Relaxed structures from a DFT study of the perfect 60° dislocation in Si (Fd-3m)

They can include metastable forms and reference structures, such as a clean host or a free molecule. Learned potentials proposed many of the starting structures, and made any amorphous part.

A clean dipole's atoms and cell (Si288), relaxed in r2SCAN:
288
Lattice="17.8204 -18.85 -1.0773 22.2063 18.85 0.4185 0 0 7.6996" pbc="T T T"
Si 31.109 -0.215 -0.369
Si 16.211 -1.942 -0.3
Si 18.411 -1.16 -0.288
Si 24.931 1.156 -0.317
Si 22.876 -2.003 -0.19
Si 27.113 1.989 -0.244
Si 18.071 -17.682 -0.079
Si 20.919 -5.133 -0.104
Si 23.138 -4.362 -0.092
Si 16.461 -4.281 -0.09
Si 9.487 -1.983 -0.117
Si 25.057 -1.195 -0.136
Si 20.813 -14.589 -0.027
Si 23.135 -13.882 -0.013
Si 16.455 -13.658 0.011
Si 23.242 -11.496 0
Si 25.517 -10.733 0.049
Si 18.776 -10.587 0.004
Si 25.524 -8.328 0.008
Si 18.775 -8.234 -0.013
Si 21.005 -7.496 -0.037
Si 27.758 -7.452 0.049
Si 14.274 -5.062 -0.005
Si 27.726 -5.06 -0.012
Si 29.466 -1.83 -0.017
Si 14.23 -14.368 0.078
Si 16.545 -11.319 0.053
Si 14.354 -7.397 0.07
Si 29.98 -4.154 0.059
Si 12.164 -10.452 0.217
Si 12.146 -8.115 0.274
Si 37.487 -1.919 0.314
Si 33.307 -0.739 0.251
Si 8.863 0.273 0.303
Si 33.829 1.52 0.345
Si 36.065 2.184 0.342
Si 7.819 -7.586 0.505
Si 9.902 -4.253 0.466
Si 7.843 -5.299 0.621
Si 32.168 5.296 0.65
Si 30.145 4.168 0.791
Si 32.195 7.586 0.766
Si 3.969 -2.191 0.91
Si 6.214 -1.533 0.892
Si 6.661 0.732 0.884
Si 2.54 1.923 0.996
Si 27.864 8.134 0.99
Si 27.849 10.464 1.048
Si 30.567 1.802 1.143
Si 10.479 1.769 1.184
Si 10.028 4.123 1.177
Si 12.256 7.446 1.209
Si 25.661 7.404 1.195
Si 14.501 10.737 1.217
Si 23.477 11.318 1.206
Si 23.566 13.658 1.249
Si 25.791 14.363 1.184
Si 12.283 5.047 1.264
Si 25.739 5.07 1.27
Si 19.017 7.499 1.297
Si 21.248 8.236 1.272
Si 14.491 8.327 1.253
Si 21.246 10.588 1.254
Si 16.777 11.499 1.27
Si 16.886 13.885 1.291
Si 19.207 14.594 1.299
Si 14.982 1.198 1.437
Si 23.553 4.286 1.353
Si 16.886 4.364 1.357
Si 19.105 5.135 1.366
Si 21.95 17.688 1.372
Si 12.856 -1.985 1.527
Si 17.159 2.006 1.474
Si 15.062 -1.156 1.592
Si 21.597 1.163 1.55
Si 23.794 1.948 1.568
Si 19.541 -1.973 1.662
Si 21.732 -1.197 1.691
Si 28.335 1.227 1.707
Si 17.039 -16.844 1.84
Si 17.577 -5.087 1.84
Si 19.783 -4.326 1.805
Si 26.223 -1.977 1.816
Si 17.471 -14.507 1.923
Si 19.736 -13.763 1.9
Si 19.86 -11.403 1.926
Si 22.121 -10.678 1.918
Si 22.128 -8.304 1.896
Si 24.371 -7.537 1.919
Si 17.664 -7.437 1.912
Si 24.299 -5.159 1.852
Si 13.159 -4.287 1.923
Si 26.524 -4.324 1.893
Si 28.39 -1.108 1.92
Si 13.172 -13.59 2.024
Si 15.457 -10.531 1.991
Si 15.452 -8.192 1.982
Si 28.928 -8.212 1.994
Si 31.176 -7.293 2.048
Si 31.212 -4.85 2.025
Si 13.236 -11.255 2.107
Si 33.58 -4.117 2.13
Si 11.046 -7.354 2.242
Si 34.045 -1.753 2.222
Si 36.407 -1.071 2.221
Si 36.972 1.26 2.267
Si 32.68 2.215 2.272
Si 8.913 -8.277 2.392
Si 10.988 -5.002 2.355
Si 33.182 4.488 2.53
Si 6.84 -4.485 2.58
Si 31.109 8.28 2.719
Si 7.341 -2.212 2.839
Si 3.049 -1.257 2.844
Si 29.033 5.006 2.756
Si 3.615 1.075 2.889
Si 5.976 1.756 2.889
Si 28.975 7.357 2.868
Si 6.442 4.12 2.981
Si 26.785 11.258 3.004
Si 8.809 4.854 3.086
Si 8.845 7.296 3.063
Si 11.094 8.216 3.117
Si 24.569 8.195 3.129
Si 24.564 10.534 3.119
Si 26.849 13.593 3.087
Si 11.632 1.112 3.19
Si 13.497 4.327 3.217
Si 26.862 4.29 3.187
Si 22.357 7.441 3.198
Si 15.65 7.54 3.192
Si 17.893 8.308 3.215
Si 17.9 10.682 3.192
Si 20.161 11.407 3.185
Si 20.285 13.766 3.21
Si 22.55 14.51 3.187
Si 13.798 1.981 3.295
Si 20.238 4.33 3.306
Si 22.444 5.09 3.271
Si 15.722 5.162 3.258
Si 22.983 16.847 3.271
Si 11.686 -1.224 3.403
Si 18.29 1.2 3.42
Si 20.48 1.976 3.448
Si 16.227 -1.945 3.543
Si 24.959 1.16 3.518
Si 22.862 -2.002 3.637
Si 18.424 -1.159 3.561
Si 27.165 1.988 3.584
Si 18.071 -17.685 3.739
Si 20.916 -5.132 3.745
Si 25.04 -1.194 3.674
Si 20.814 -14.591 3.812
Si 23.136 -13.882 3.82
Si 23.244 -11.495 3.841
Si 18.773 -8.232 3.838
Si 21.004 -7.496 3.814
Si 14.282 -5.067 3.841
Si 27.738 -5.044 3.846
Si 23.135 -4.361 3.754
Si 16.468 -4.283 3.758
Si 14.23 -14.36 3.927
Si 16.455 -13.654 3.862
Si 16.544 -11.315 3.905
Si 25.521 -10.733 3.894
Si 18.775 -10.584 3.856
Si 25.53 -8.324 3.857
Si 14.36 -7.401 3.916
Si 27.765 -7.442 3.902
Si 29.993 -4.119 3.934
Si 29.542 -1.766 3.926
Si 9.454 -1.799 3.968
Si 12.173 -10.461 4.062
Si 12.157 -8.131 4.121
Si 37.481 -1.92 4.115
Si 33.36 -0.728 4.226
Si 33.808 1.537 4.219
Si 36.052 2.194 4.2
Si 7.826 -7.582 4.345
Si 9.877 -4.164 4.32
Si 7.853 -5.293 4.461
Si 32.178 5.302 4.489
Si 30.119 4.257 4.645
Si 32.202 7.589 4.606
Si 3.956 -2.18 4.769
Si 6.192 -1.516 4.765
Si 31.158 -0.269 4.807
Si 2.534 1.922 4.796
Si 27.875 8.119 4.837
Si 6.714 0.743 4.86
Si 27.857 10.455 4.894
Si 25.667 7.4 5.041
Si 25.791 14.371 5.033
Si 10.555 1.833 5.128
Si 10.041 4.157 5.052
Si 12.295 5.063 5.122
Si 25.747 5.065 5.116
Si 12.263 7.455 5.062
Si 19.016 7.5 5.148
Si 21.246 8.238 5.123
Si 14.497 8.331 5.102
Si 21.245 10.59 5.106
Si 14.504 10.737 5.062
Si 23.476 11.322 5.058
Si 16.779 11.499 5.111
Si 23.566 13.662 5.1
Si 16.887 13.885 5.124
Si 19.208 14.592 5.137
Si 14.964 1.198 5.247
Si 30.534 1.986 5.228
Si 23.56 4.284 5.201
Si 16.883 4.365 5.203
Si 19.102 5.136 5.215
Si 21.95 17.685 5.19
Si 17.145 2.006 5.301
Si 12.908 -1.986 5.355
Si 15.09 -1.153 5.428
Si 21.61 1.163 5.398
Si 23.81 1.946 5.411
Si 19.552 -1.967 5.519
Si 21.754 -1.195 5.546
Si 8.913 0.219 5.48
Si 26.112 -1.986 5.643
Si 28.286 1.247 5.6
Si 17.074 -16.849 5.687
Si 19.743 -13.771 5.749
Si 22.126 -8.312 5.744
Si 24.29 -5.166 5.7
Si 17.581 -5.079 5.693
Si 19.788 -4.32 5.657
Si 26.507 -4.324 5.739
Si 17.477 -14.511 5.771
Si 19.862 -11.41 5.774
Si 22.124 -10.688 5.767
Si 15.468 -10.511 5.844
Si 15.458 -8.176 5.835
Si 28.931 -8.212 5.844
Si 24.367 -7.543 5.767
Si 17.669 -7.427 5.765
Si 13.167 -4.291 5.764
Si 28.242 -1.133 5.755
Si 13.21 -13.549 5.877
Si 31.186 -7.297 5.895
Si 31.235 -4.858 5.87
Si 13.252 -11.225 5.964
Si 33.618 -4.127 5.979
Si 11.046 -7.359 6.074
Si 34.236 -1.798 6.084
Si 36.522 -1.089 6.076
Si 37.003 1.256 6.109
Si 32.733 2.345 6.149
Si 8.91 -8.273 6.242
Si 10.99 -5.007 6.168
Si 6.798 -4.577 6.419
Si 33.223 4.581 6.391
Si 29.031 5.01 6.643
Si 31.111 8.277 6.568
Si 7.288 -2.341 6.661
Si 3.019 -1.253 6.701
Si 3.499 1.093 6.735
Si 5.785 1.801 6.726
Si 28.975 7.362 6.736
Si 6.403 4.13 6.831
Si 26.77 11.228 6.847
Si 8.786 4.862 6.94
Si 8.835 7.301 6.915
Si 26.812 13.552 6.933
Si 26.854 4.294 7.047
Si 22.352 7.431 7.046
Si 15.654 7.547 7.043
Si 11.09 8.216 6.967
Si 24.563 8.179 6.976
Si 24.553 10.514 6.967
Si 17.897 10.691 7.043
Si 20.159 11.414 7.036
Si 22.544 14.514 7.039
Si 11.779 1.137 7.055
Si 13.514 4.327 7.071
Si 22.441 5.082 7.117
Si 15.731 5.17 7.11
Si 17.895 8.316 7.066
Si 20.278 13.775 7.062
Si 22.947 16.853 7.123
Si 11.735 -1.244 7.21
Si 13.909 1.99 7.168
Si 20.233 4.324 7.153
Si 18.267 1.199 7.264
Si 20.469 1.971 7.292
